Relaxed structures from a DFT study of SiH2I2 adsorbed on bare θ-TaN(0001), ending in Ta

They can include metastable forms and reference structures, such as a clean host or a free molecule. Learned potentials proposed many of the starting structures, and made any amorphous part.

A slab (H2I2N36SiTa48), relaxed in r2SCAN+rVV10 with the first 36 atoms held:
89
Lattice="10.1499 0 0 -5.0749 8.79 0 0 0 30" pbc="T T F"
Ta 0 0 5
Ta 5.075 0 5
Ta 2.537 1.465 5
Ta 7.612 1.465 5
Ta 0 2.93 5
Ta 5.075 2.93 5
Ta -2.537 4.395 5
Ta 2.537 4.395 5
Ta 0 5.86 5
Ta 5.075 5.86 5
Ta -2.537 7.325 5
Ta 2.537 7.325 5
N 3.383 0 6.44
N 8.458 0 6.44
N 0.846 1.465 6.44
N 5.921 1.465 6.44
N -1.692 2.93 6.44
N 3.383 2.93 6.44
N 0.846 4.395 6.44
N 5.921 4.395 6.44
N -1.692 5.86 6.44
N 3.383 5.86 6.44
N -4.229 7.325 6.44
N 0.846 7.325 6.44
Ta 0 0 7.88
Ta 5.075 0 7.88
Ta 2.537 1.465 7.88
Ta 7.612 1.465 7.88
Ta 0 2.93 7.88
Ta 5.075 2.93 7.88
Ta -2.537 4.395 7.88
Ta 2.537 4.395 7.88
Ta 0 5.86 7.88
Ta 5.075 5.86 7.88
Ta -2.537 7.325 7.88
Ta 2.537 7.325 7.88
N 3.38 0 9.319
N 8.456 0.001 9.318
N 0.844 1.468 9.323
N 5.922 1.464 9.32
N -1.691 2.932 9.33
N 3.385 2.929 9.324
N 0.844 4.393 9.324
N 5.925 4.393 9.324
N -1.694 5.856 9.328
N 3.384 5.856 9.319
N -4.229 7.324 9.318
N 0.842 7.322 9.318
Ta -0.002 0.004 10.759
Ta 2.537 1.468 10.768
Ta 7.612 1.463 10.768
Ta -0.004 2.932 10.783
Ta 5.075 2.927 10.77
Ta -2.534 4.396 10.792
Ta 2.541 4.394 10.768
Ta -0.003 5.856 10.771
Ta 5.08 5.857 10.761
Ta -2.54 7.322 10.766
Ta 2.536 7.322 10.755
Ta -0.003 8.788 10.759
N 3.384 0.004 12.174
N 0.846 1.458 12.18
N 5.917 1.451 12.173
N -1.685 2.921 12.227
N 3.393 2.933 12.196
N 0.859 4.401 12.184
N 5.91 4.394 12.188
N -1.691 5.876 12.216
N 3.388 5.861 12.175
N 0.844 7.325 12.169
N 5.906 7.332 12.172
N 3.379 8.771 12.168
Ta 5.061 0.008 13.628
Ta 5.128 2.941 13.647
Ta 0.05 5.887 13.642
Ta 5.054 5.859 13.63
Ta 2.518 7.301 13.622
Ta -2.591 7.407 13.637
Ta 5.059 8.766 13.625
Ta 7.578 1.375 13.682
Ta 2.54 1.459 13.654
Ta 0.051 2.908 13.679
Ta 2.524 4.423 13.659
Ta 7.593 4.371 13.7
H 7.625 1.288 15.591
Si 8.398 2.718 15.607
I -1.677 6.103 15.894
I 1.864 2.963 15.968
H 8.472 2.871 17.081

A slab (H2I2N36SiTa48), relaxed in r2SCAN+rVV10 with the first 36 atoms held:
89
Lattice="10.1499 0 0 -5.0749 8.79 0 0 0 30" pbc="T T F"
Ta 0 0 5
Ta 5.075 0 5
Ta 2.537 1.465 5
Ta 7.612 1.465 5
Ta 0 2.93 5
Ta 5.075 2.93 5
Ta -2.537 4.395 5
Ta 2.537 4.395 5
Ta 0 5.86 5
Ta 5.075 5.86 5
Ta -2.537 7.325 5
Ta 2.537 7.325 5
N 3.383 0 6.44
N 8.458 0 6.44
N 0.846 1.465 6.44
N 5.921 1.465 6.44
N -1.692 2.93 6.44
N 3.383 2.93 6.44
N 0.846 4.395 6.44
N 5.921 4.395 6.44
N -1.692 5.86 6.44
N 3.383 5.86 6.44
N -4.229 7.325 6.44
N 0.846 7.325 6.44
Ta 0 0 7.88
Ta 5.075 0 7.88
Ta 2.537 1.465 7.88
Ta 7.612 1.465 7.88
Ta 0 2.93 7.88
Ta 5.075 2.93 7.88
Ta -2.537 4.395 7.88
Ta 2.537 4.395 7.88
Ta 0 5.86 7.88
Ta 5.075 5.86 7.88
Ta -2.537 7.325 7.88
Ta 2.537 7.325 7.88
N 0.846 1.461 9.322
N 5.919 1.463 9.323
N 3.381 2.928 9.321
N 8.456 2.929 9.32
N 0.844 4.396 9.32
N 5.92 4.396 9.322
N -1.693 5.862 9.324
N 3.385 5.861 9.322
N -4.228 7.324 9.33
N 0.846 7.325 9.325
N -1.693 8.786 9.325
N 3.386 8.787 9.324
Ta 2.536 1.461 10.766
Ta 7.613 1.462 10.761
Ta -0.004 2.929 10.758
Ta 5.072 2.93 10.761
Ta -2.539 4.398 10.764
Ta 2.539 4.395 10.761
Ta 0 5.86 10.765
Ta 5.078 5.862 10.776
Ta -2.539 7.324 10.784
Ta 2.538 7.324 10.773
Ta -5.072 8.785 10.776
Ta 0.001 8.787 10.772
N 3.378 0.003 12.192
N 0.842 1.475 12.181
N 5.931 1.486 12.175
N 3.374 2.932 12.178
N 8.452 2.924 12.172
N 0.845 4.384 12.171
N 5.923 4.389 12.18
N -1.69 5.851 12.187
N 3.379 5.855 12.185
N 0.853 7.322 12.2
N 5.92 7.321 12.228
N 3.383 8.784 12.189
Ta 5.078 0.041 13.637
Ta 2.522 1.505 13.64
Ta 7.624 1.468 13.638
Ta 0.009 2.911 13.629
Ta 5.078 2.942 13.634
Ta 7.595 4.342 13.633
Ta 2.519 4.407 13.632
Ta -0.014 0.044 13.663
Ta -0.002 5.792 13.673
Ta 5.04 5.798 13.658
Ta -2.463 7.318 13.682
Ta 2.544 7.342 13.655
H 4.245 1.522 14.682
H 0.277 5.838 15.558
Si -0.474 7.296 15.599
I 5.887 7.293 15.889
I -0.547 7.483 18.035

A slab (H2I2N36SiTa48), relaxed in r2SCAN+rVV10 with the first 36 atoms held:
89
Lattice="10.1499 0 0 -5.0749 8.79 0 0 0 30" pbc="T T F"
Ta 0 0 5
Ta 5.075 0 5
Ta 2.537 1.465 5
Ta 7.612 1.465 5
Ta 0 2.93 5
Ta 5.075 2.93 5
Ta -2.537 4.395 5
Ta 2.537 4.395 5
Ta 0 5.86 5
Ta 5.075 5.86 5
Ta -2.537 7.325 5
Ta 2.537 7.325 5
N 3.383 0 6.44
N 8.458 0 6.44
N 0.846 1.465 6.44
N 5.921 1.465 6.44
N -1.692 2.93 6.44
N 3.383 2.93 6.44
N 0.846 4.395 6.44
N 5.921 4.395 6.44
N -1.692 5.86 6.44
N 3.383 5.86 6.44
N -4.229 7.325 6.44
N 0.846 7.325 6.44
Ta 0 0 7.88
Ta 5.075 0 7.88
Ta 2.537 1.465 7.88
Ta 7.612 1.465 7.88
Ta 0 2.93 7.88
Ta 5.075 2.93 7.88
Ta -2.537 4.395 7.88
Ta 2.537 4.395 7.88
Ta 0 5.86 7.88
Ta 5.075 5.86 7.88
Ta -2.537 7.325 7.88
Ta 2.537 7.325 7.88
N 3.382 0 9.323
N 0.848 1.465 9.32
N 5.917 1.465 9.321
N -1.693 2.931 9.321
N 3.382 2.93 9.328
N 0.85 4.395 9.322
N 5.92 4.393 9.325
N -1.693 5.859 9.324
N 3.383 5.857 9.323
N 0.845 7.326 9.323
N 5.922 7.322 9.322
N 3.381 8.788 9.319
Ta 2.537 1.468 10.773
Ta 7.608 1.464 10.759
Ta 0.005 2.932 10.761
Ta 5.071 2.932 10.775
Ta 2.539 4.391 10.781
Ta 7.611 4.392 10.77
Ta -0.001 5.862 10.767
Ta 5.071 5.857 10.77
Ta -2.538 7.325 10.769
Ta 2.536 7.327 10.764
Ta 0 8.789 10.77
Ta 5.076 8.785 10.758
N 8.462 0.011 12.174
N 0.834 1.459 12.174
N 5.921 1.46 12.181
N 3.383 2.921 12.223
N 8.458 2.92 12.18
N 0.849 4.387 12.186
N 5.926 4.396 12.192
N -1.717 5.857 12.186
N 3.387 5.864 12.191
N -4.227 7.323 12.181
N 0.849 7.328 12.196
N -1.688 8.786 12.189
Ta -0.005 0.042 13.628
Ta 7.609 1.471 13.631
Ta -0.037 2.915 13.627
Ta -0.012 5.837 13.613
Ta 5.104 5.883 13.647
Ta -0.025 8.782 13.648
Ta 2.497 1.409 13.657
Ta 5.118 2.896 13.654
Ta 7.607 4.379 13.672
Ta 2.516 4.453 13.677
Ta -2.533 7.322 13.662
Ta 2.605 7.357 13.674
Si 1.57 6.137 15.591
H 2.459 7.52 15.566
I 3.411 2.865 15.894
I 6.726 5.859 15.977
H 1.489 6.054 17.073

A slab (H2I2N36SiTa48), relaxed in rev-vdW-DF2 with the first 36 atoms held:
89
Lattice="10.1844 0 0 -5.0922 8.8199 0 0 0 30.102" pbc="T T F"
Ta 0 0 5.017
Ta 5.092 0 5.017
Ta 2.546 1.47 5.017
Ta 7.638 1.47 5.017
Ta 0 2.94 5.017
Ta 5.092 2.94 5.017
Ta -2.546 4.41 5.017
Ta 2.546 4.41 5.017
Ta 0 5.88 5.017
Ta 5.092 5.88 5.017
Ta -2.546 7.35 5.017
Ta 2.546 7.35 5.017
N 3.394 0 6.462
N 8.487 0 6.462
N 0.849 1.47 6.462
N 5.941 1.47 6.462
N -1.698 2.94 6.462
N 3.395 2.94 6.462
N 0.849 4.41 6.462
N 5.941 4.41 6.462
N -1.698 5.88 6.462
N 3.394 5.88 6.462
N -4.243 7.35 6.462
N 0.849 7.35 6.462
Ta 0 0 7.907
Ta 5.092 0 7.907
Ta 2.546 1.47 7.907
Ta 7.638 1.47 7.907
Ta 0 2.94 7.907
Ta 5.092 2.94 7.907
Ta -2.546 4.41 7.907
Ta 2.546 4.41 7.907
Ta 0 5.88 7.907
Ta 5.092 5.88 7.907
Ta -2.546 7.35 7.907
Ta 2.546 7.35 7.907
N 3.394 0 9.352
N 8.485 0 9.357
N 0.846 1.472 9.356
N 5.942 1.472 9.354
N -1.696 2.94 9.357
N 3.395 2.942 9.354
N 0.849 4.408 9.361
N 5.942 4.41 9.359
N -1.696 5.878 9.355
N 3.394 5.877 9.356
N 0.848 7.346 9.354
N 5.939 7.349 9.354
Ta 10.18 0 10.803
Ta 2.543 1.471 10.798
Ta 7.636 1.47 10.802
Ta 0.002 2.942 10.815
Ta 5.095 2.944 10.807
Ta -2.544 4.407 10.807
Ta 2.546 4.408 10.809
Ta 0.002 5.874 10.809
Ta 5.092 5.876 10.806
Ta -2.547 7.349 10.795
Ta 2.544 7.35 10.805
Ta -0.002 8.817 10.796
N 8.476 0.003 12.237
N 0.854 1.468 12.232
N 5.931 1.466 12.222
N 3.397 2.934 12.223
N 8.483 2.936 12.234
N -1.702 5.886 12.224
N 3.39 5.886 12.229
N -4.23 7.335 12.215
N 0.845 7.351 12.226
N -1.694 8.818 12.214
N 0.857 4.41 12.263
N 5.944 4.414 12.255
Ta 5.093 0.002 13.675
Ta 2.578 1.455 13.674
Ta 7.593 1.479 13.714
Ta -0.033 2.883 13.719
Ta 5.049 2.888 13.697
Ta -2.511 4.432 13.684
Ta 2.584 4.407 13.695
Ta -0.029 5.932 13.701
Ta 5.065 5.946 13.695
Ta 2.545 7.334 13.686
Ta -2.534 7.365 13.672
Ta -5.059 8.798 13.672
H 7.522 1.307 15.621
Si 9.183 1.249 15.652
I 0.883 4.445 15.944
I 5.954 4.443 15.94
H 9.283 1.254 17.146

A slab (H2I2N36SiTa48), relaxed in vdW-DF2 with the first 36 atoms held:
89
Lattice="10.427 0 0 -5.2135 9.03 0 0 0 30.819" pbc="T T F"
Ta 0 0 5.137
Ta 5.214 0 5.137
Ta 2.606 1.505 5.137
Ta 7.82 1.505 5.137
Ta 0 3.01 5.137
Ta 5.214 3.01 5.137
Ta -2.606 4.515 5.137
Ta 2.606 4.515 5.137
Ta 0 6.02 5.137
Ta 5.213 6.02 5.137
Ta -2.606 7.525 5.137
Ta 2.606 7.525 5.137
N 3.475 0 6.616
N 8.689 0 6.616
N 0.869 1.505 6.616
N 6.083 1.505 6.616
N -1.738 3.01 6.616
N 3.475 3.01 6.616
N 0.869 4.515 6.616
N 6.083 4.515 6.616
N -1.738 6.02 6.616
N 3.475 6.02 6.616
N -4.345 7.525 6.616
N 0.869 7.525 6.616
Ta 0 0 8.095
Ta 5.214 0 8.095
Ta 2.606 1.505 8.095
Ta 7.82 1.505 8.095
Ta 0 3.01 8.095
Ta 5.214 3.01 8.095
Ta -2.606 4.515 8.095
Ta 2.606 4.515 8.095
Ta 0 6.02 8.095
Ta 5.213 6.02 8.095
Ta -2.606 7.525 8.095
Ta 2.606 7.525 8.095
N 3.475 0 9.574
N 8.687 0 9.579
N 0.866 1.507 9.579
N 6.084 1.507 9.576
N -1.736 3.01 9.58
N 3.476 3.012 9.577
N 0.869 4.512 9.585
N 6.084 4.515 9.582
N -1.737 6.017 9.577
N 3.475 6.017 9.578
N 0.868 7.521 9.576
N 6.08 7.523 9.576
Ta 10.42 0.001 11.061
Ta 2.603 1.506 11.054
Ta 7.819 1.505 11.061
Ta 0.002 3.012 11.077
Ta 5.219 3.015 11.066
Ta -2.604 4.511 11.066
Ta 2.607 4.513 11.067
Ta 0.003 6.012 11.067
Ta 5.214 6.015 11.064
Ta -2.608 7.524 11.051
Ta 2.605 7.525 11.061
Ta -0.002 9.027 11.052
N 8.677 0.003 12.521
N 0.869 1.502 12.52
N 6.076 1.502 12.51
N 3.483 3.005 12.508
N 8.688 3.005 12.525
N 6.089 4.521 12.54
N -1.739 6.024 12.51
N 3.473 6.025 12.513
N -4.336 7.51 12.501
N 0.861 7.523 12.508
N -1.735 9.028 12.492
N 0.88 4.514 12.551
Ta 5.211 -0.001 13.999
Ta 2.646 1.488 13.998
Ta 5.162 2.949 14.034
Ta -2.569 4.543 14.017
Ta 2.648 4.512 14.03
Ta -0.034 6.082 14.039
Ta 5.181 6.095 14.032
Ta -2.593 7.544 13.997
Ta 2.605 7.503 14.006
Ta -5.175 9.005 14.011
Ta 7.768 1.516 14.057
Ta -0.037 2.949 14.06
H 7.778 1.35 15.985
Si 9.421 1.259 16.01
I 0.924 4.582 16.385
I 6.104 4.553 16.376
H 9.521 1.299 17.494
